Relaxed structures from a DFT study of the step SiH2(g) → SiH2* (at the two atoms of one dimer (bare Si and bare Si)) on clean Si(001)-2×1

They can include metastable forms, forms that only their symmetry keeps from distorting, and reference structures, such as a clean host or a free molecule. Many lattices were held, and may come from another functional. Learned potentials proposed many of the starting structures, and made any amorphous part.

A slab (34 H and 113 Si atoms), relaxed in r2SCAN+rVV10 with the first 64 atoms held:
147
Lattice="15.3748 0 0 0 15.3748 0 0 0 22" pbc="T T F"
H 1.922 0.789 4.75
H 5.766 0.789 4.75
H 9.609 0.789 4.75
H 13.453 0.789 4.75
H 1.922 3.055 4.75
H 5.766 3.055 4.75
H 9.609 3.055 4.75
H 13.453 3.055 4.75
H 1.922 4.633 4.75
H 5.766 4.633 4.75
H 9.609 4.633 4.75
H 13.453 4.633 4.75
H 1.922 6.899 4.75
H 5.766 6.899 4.75
H 9.609 6.899 4.75
H 13.453 6.899 4.75
H 1.922 8.476 4.75
H 5.766 8.476 4.75
H 9.609 8.476 4.75
H 13.453 8.476 4.75
H 1.922 10.742 4.75
H 5.766 10.742 4.75
H 9.609 10.742 4.75
H 13.453 10.742 4.75
H 1.922 12.32 4.75
H 5.766 12.32 4.75
H 9.609 12.32 4.75
H 13.453 12.32 4.75
H 1.922 14.586 4.75
H 5.766 14.586 4.75
H 9.609 14.586 4.75
H 13.453 14.586 4.75
Si 1.922 1.922 5.718
Si 5.766 1.922 5.718
Si 9.609 1.922 5.718
Si 13.453 1.922 5.718
Si 1.922 5.766 5.718
Si 5.766 5.766 5.718
Si 9.609 5.766 5.718
Si 13.453 5.766 5.718
Si 1.922 9.609 5.718
Si 5.766 9.609 5.718
Si 9.609 9.609 5.718
Si 13.453 9.609 5.718
Si 1.922 13.453 5.718
Si 5.766 13.453 5.718
Si 9.609 13.453 5.718
Si 13.453 13.453 5.718
Si 0 1.922 7.077
Si 3.844 1.922 7.077
Si 7.687 1.922 7.077
Si 11.531 1.922 7.077
Si 0 5.766 7.077
Si 3.844 5.766 7.077
Si 7.687 5.766 7.077
Si 11.531 5.766 7.077
Si 0 9.609 7.077
Si 3.844 9.609 7.077
Si 7.687 9.609 7.077
Si 11.531 9.609 7.077
Si 0 13.453 7.077
Si 3.844 13.453 7.077
Si 7.687 13.453 7.077
Si 11.531 13.453 7.077
Si 3.862 0 8.436
Si 7.625 0 8.432
Si 11.546 0 8.435
Si 15.312 0 8.43
Si 3.903 3.842 8.428
Si 7.67 3.841 8.43
Si 11.59 3.842 8.432
Si 15.356 3.843 8.433
Si 3.862 7.687 8.437
Si 7.637 7.687 8.436
Si 11.551 7.687 8.435
Si 15.309 7.687 8.434
Si 3.903 11.533 8.428
Si 7.67 11.534 8.43
Si 11.59 11.532 8.433
Si 15.356 11.532 8.433
Si 1.891 0 9.689
Si 9.577 0 9.691
Si 1.951 3.843 9.687
Si 9.633 3.842 9.69
Si 1.891 7.687 9.689
Si 9.59 7.687 9.701
Si 1.951 11.531 9.687
Si 9.633 11.533 9.689
Si 5.741 0 9.893
Si 13.426 0 9.886
Si 5.791 3.835 9.879
Si 13.48 3.844 9.888
Si 5.747 7.687 9.888
Si 13.426 7.687 9.898
Si 5.791 11.539 9.879
Si 13.48 11.53 9.888
Si 1.924 1.923 11.013
Si 9.613 1.921 11.016
Si 1.921 5.764 11.014
Si 9.642 5.758 11.012
Si 1.921 9.61 11.013
Si 9.642 9.617 11.011
Si 1.924 13.452 11.014
Si 9.613 13.454 11.017
Si 5.77 1.922 11.302
Si 13.457 1.92 11.293
Si 5.753 5.754 11.282
Si 13.447 5.757 11.303
Si 5.753 9.62 11.282
Si 13.447 9.617 11.303
Si 5.77 13.452 11.301
Si 13.457 13.454 11.293
Si 0.108 1.816 12.547
Si 3.739 2.03 12.548
Si 11.432 2.02 12.548
Si 3.736 5.655 12.548
Si 11.412 5.67 12.545
Si 7.794 5.768 12.506
Si 0.104 5.87 12.546
Si 0.104 9.503 12.546
Si 7.794 9.605 12.505
Si 3.735 9.721 12.548
Si 11.411 9.705 12.544
Si 3.739 13.346 12.549
Si 11.432 13.356 12.548
Si 0.108 13.557 12.548
Si 7.8 1.802 12.558
Si 7.799 13.573 12.558
Si 2.857 0.001 13.28
Si 10.541 0.001 13.286
Si 0.991 3.845 13.282
Si 8.738 3.794 13.298
Si 2.858 7.688 13.278
Si 0.991 11.529 13.283
Si 8.736 11.58 13.297
Si 10.893 7.688 13.634
Si 8.459 7.686 13.663
Si 0.633 -0.001 14.002
Si 8.316 0 14.022
Si 3.216 3.842 14.009
Si 10.953 3.84 14.001
Si 0.634 7.687 13.999
Si 3.217 11.533 14.009
Si 10.951 11.535 14
Si 9.697 7.678 15.625
H 9.665 6.431 16.427
H 9.662 8.899 16.465

A slab (34 H and 113 Si atoms), relaxed in rev-vdW-DF2 with the first 64 atoms held:
147
Lattice="15.3748 0 0 0 15.3748 0 0 0 22" pbc="T T F"
H 1.922 0.789 4.75
H 5.766 0.789 4.75
H 9.609 0.789 4.75
H 13.453 0.789 4.75
H 1.922 3.055 4.75
H 5.766 3.055 4.75
H 9.609 3.055 4.75
H 13.453 3.055 4.75
H 1.922 4.633 4.75
H 5.766 4.633 4.75
H 9.609 4.633 4.75
H 13.453 4.633 4.75
H 1.922 6.899 4.75
H 5.766 6.899 4.75
H 9.609 6.899 4.75
H 13.453 6.899 4.75
H 1.922 8.476 4.75
H 5.766 8.476 4.75
H 9.609 8.476 4.75
H 13.453 8.476 4.75
H 1.922 10.742 4.75
H 5.766 10.742 4.75
H 9.609 10.742 4.75
H 13.453 10.742 4.75
H 1.922 12.32 4.75
H 5.766 12.32 4.75
H 9.609 12.32 4.75
H 13.453 12.32 4.75
H 1.922 14.586 4.75
H 5.766 14.586 4.75
H 9.609 14.586 4.75
H 13.453 14.586 4.75
Si 1.922 1.922 5.718
Si 5.766 1.922 5.718
Si 9.609 1.922 5.718
Si 13.453 1.922 5.718
Si 1.922 5.766 5.718
Si 5.766 5.766 5.718
Si 9.609 5.766 5.718
Si 13.453 5.766 5.718
Si 1.922 9.609 5.718
Si 5.766 9.609 5.718
Si 9.609 9.609 5.718
Si 13.453 9.609 5.718
Si 1.922 13.453 5.718
Si 5.766 13.453 5.718
Si 9.609 13.453 5.718
Si 13.453 13.453 5.718
Si 0 1.922 7.077
Si 3.844 1.922 7.077
Si 7.687 1.922 7.077
Si 11.531 1.922 7.077
Si 0 5.766 7.077
Si 3.844 5.766 7.077
Si 7.687 5.766 7.077
Si 11.531 5.766 7.077
Si 0 9.609 7.077
Si 3.844 9.609 7.077
Si 7.687 9.609 7.077
Si 11.531 9.609 7.077
Si 0 13.453 7.077
Si 3.844 13.453 7.077
Si 7.687 13.453 7.077
Si 11.531 13.453 7.077
Si 3.862 0 8.448
Si 7.625 0 8.445
Si 11.546 0 8.446
Si 15.313 0 8.443
Si 3.903 3.841 8.44
Si 7.67 3.84 8.441
Si 11.591 3.842 8.444
Si 15.357 3.843 8.444
Si 3.861 7.687 8.448
Si 7.637 7.687 8.447
Si 11.55 7.687 8.447
Si 15.309 7.687 8.447
Si 3.903 11.533 8.44
Si 7.67 11.534 8.441
Si 11.59 11.532 8.445
Si 15.357 11.532 8.444
Si 1.893 -0.001 9.714
Si 9.579 0 9.717
Si 1.95 3.844 9.712
Si 9.632 3.842 9.713
Si 1.891 7.687 9.714
Si 9.59 7.687 9.726
Si 1.95 11.531 9.712
Si 9.631 11.533 9.713
Si 5.74 0 9.913
Si 13.426 0 9.905
Si 5.792 3.834 9.897
Si 13.481 3.844 9.906
Si 5.746 7.687 9.905
Si 13.423 7.687 9.917
Si 5.792 11.54 9.897
Si 13.481 11.53 9.906
Si 1.925 1.922 11.048
Si 9.643 5.756 11.047
Si 1.921 9.61 11.05
Si 9.643 9.618 11.047
Si 1.925 13.452 11.05
Si 9.615 1.921 11.051
Si 1.921 5.764 11.05
Si 9.615 13.453 11.052
Si 5.771 1.923 11.329
Si 13.458 1.92 11.318
Si 5.75 5.753 11.306
Si 13.447 5.756 11.329
Si 5.749 9.62 11.306
Si 13.447 9.618 11.33
Si 5.771 13.451 11.328
Si 13.459 13.454 11.318
Si 7.787 5.764 12.545
Si 7.787 9.609 12.544
Si 0.104 1.806 12.59
Si 7.797 1.791 12.601
Si 3.745 2.039 12.592
Si 11.44 2.03 12.591
Si 3.74 5.647 12.593
Si 11.417 5.657 12.587
Si 0.098 5.879 12.591
Si 0.099 9.494 12.591
Si 3.74 9.73 12.593
Si 11.416 9.718 12.586
Si 3.746 13.337 12.593
Si 11.44 13.346 12.592
Si 0.104 13.566 12.591
Si 7.796 13.583 12.602
Si 2.854 0.001 13.326
Si 10.542 0.001 13.329
Si 0.993 3.844 13.328
Si 8.745 3.788 13.347
Si 2.856 7.688 13.325
Si 0.994 11.528 13.329
Si 8.743 11.585 13.348
Si 8.452 7.687 13.712
Si 10.906 7.688 13.672
Si 0.614 -0.001 14.09
Si 8.302 0 14.109
Si 3.234 3.842 14.096
Si 10.977 3.839 14.092
Si 0.615 7.686 14.089
Si 3.235 11.534 14.097
Si 10.975 11.536 14.09
Si 9.707 7.68 15.681
H 9.672 6.427 16.496
H 9.67 8.914 16.523

A slab (34 H and 113 Si atoms), relaxed in PBEsol with the first 64 atoms held:
147
Lattice="15.3748 0 0 0 15.3748 0 0 0 22" pbc="T T F"
H 1.922 0.789 4.75
H 5.766 0.789 4.75
H 9.609 0.789 4.75
H 13.453 0.789 4.75
H 1.922 3.055 4.75
H 5.766 3.055 4.75
H 9.609 3.055 4.75
H 13.453 3.055 4.75
H 1.922 4.633 4.75
H 5.766 4.633 4.75
H 9.609 4.633 4.75
H 13.453 4.633 4.75
H 1.922 6.899 4.75
H 5.766 6.899 4.75
H 9.609 6.899 4.75
H 13.453 6.899 4.75
H 1.922 8.476 4.75
H 5.766 8.476 4.75
H 9.609 8.476 4.75
H 13.453 8.476 4.75
H 1.922 10.742 4.75
H 5.766 10.742 4.75
H 9.609 10.742 4.75
H 13.453 10.742 4.75
H 1.922 12.32 4.75
H 5.766 12.32 4.75
H 9.609 12.32 4.75
H 13.453 12.32 4.75
H 1.922 14.586 4.75
H 5.766 14.586 4.75
H 9.609 14.586 4.75
H 13.453 14.586 4.75
Si 1.922 1.922 5.718
Si 5.766 1.922 5.718
Si 9.609 1.922 5.718
Si 13.453 1.922 5.718
Si 1.922 5.766 5.718
Si 5.766 5.766 5.718
Si 9.609 5.766 5.718
Si 13.453 5.766 5.718
Si 1.922 9.609 5.718
Si 5.766 9.609 5.718
Si 9.609 9.609 5.718
Si 13.453 9.609 5.718
Si 1.922 13.453 5.718
Si 5.766 13.453 5.718
Si 9.609 13.453 5.718
Si 13.453 13.453 5.718
Si 0 1.922 7.077
Si 3.844 1.922 7.077
Si 7.687 1.922 7.077
Si 11.531 1.922 7.077
Si 0 5.766 7.077
Si 3.844 5.766 7.077
Si 7.687 5.766 7.077
Si 11.531 5.766 7.077
Si 0 9.609 7.077
Si 3.844 9.609 7.077
Si 7.687 9.609 7.077
Si 11.531 9.609 7.077
Si 0 13.453 7.077
Si 3.844 13.453 7.077
Si 7.687 13.453 7.077
Si 11.531 13.453 7.077
Si 3.861 0 8.435
Si 7.619 0 8.431
Si 11.545 0 8.433
Si 15.306 0 8.429
Si 3.908 3.841 8.427
Si 7.67 3.841 8.429
Si 11.594 3.842 8.432
Si 15.356 3.843 8.432
Si 3.862 7.687 8.436
Si 7.633 7.687 8.437
Si 11.551 7.687 8.434
Si 15.303 7.687 8.434
Si 3.908 11.533 8.427
Si 7.67 11.534 8.429
Si 11.594 11.532 8.433
Si 15.356 11.532 8.432
Si 1.889 0 9.687
Si 9.575 0 9.69
Si 1.952 3.844 9.685
Si 9.634 3.842 9.69
Si 1.889 7.687 9.687
Si 9.59 7.687 9.702
Si 1.953 11.531 9.686
Si 9.634 11.533 9.69
Si 5.736 -0.001 9.892
Si 13.422 0 9.886
Si 5.793 3.833 9.877
Si 13.483 3.844 9.886
Si 5.743 7.687 9.886
Si 13.421 7.687 9.898
Si 5.793 11.541 9.877
Si 13.482 11.531 9.887
Si 1.924 1.922 11.014
Si 9.613 1.92 11.018
Si 1.921 5.764 11.016
Si 9.641 5.757 11.016
Si 1.921 9.61 11.015
Si 9.641 9.616 11.016
Si 1.924 13.452 11.015
Si 9.613 13.454 11.02
Si 5.77 1.921 11.297
Si 13.456 1.92 11.287
Si 5.746 5.752 11.274
Si 13.447 5.756 11.297
Si 5.746 9.621 11.275
Si 13.447 9.618 11.298
Si 5.77 13.452 11.296
Si 13.457 13.454 11.287
Si 0.105 1.798 12.543
Si 3.742 2.047 12.545
Si 11.436 2.037 12.545
Si 3.737 5.639 12.547
Si 11.416 5.649 12.542
Si 7.784 5.763 12.498
Si 0.1 5.886 12.542
Si 0.101 9.487 12.543
Si 7.785 9.609 12.497
Si 3.736 9.739 12.547
Si 11.415 9.726 12.541
Si 3.743 13.33 12.545
Si 11.437 13.34 12.546
Si 0.105 13.573 12.544
Si 7.796 1.778 12.555
Si 7.795 13.596 12.556
Si 2.839 0.001 13.23
Si 10.525 0.001 13.236
Si 1.006 3.844 13.232
Si 8.758 3.78 13.246
Si 2.842 7.689 13.23
Si 1.007 11.529 13.233
Si 8.757 11.593 13.245
Si 8.473 7.686 13.639
Si 10.897 7.688 13.601
Si 0.632 -0.001 14.024
Si 3.214 3.841 14.031
Si 10.955 3.838 14.028
Si 0.633 7.686 14.022
Si 3.216 11.536 14.033
Si 10.953 11.537 14.026
Si 8.318 0 14.05
Si 9.708 7.678 15.607
H 9.68 6.421 16.424
H 9.677 8.914 16.454
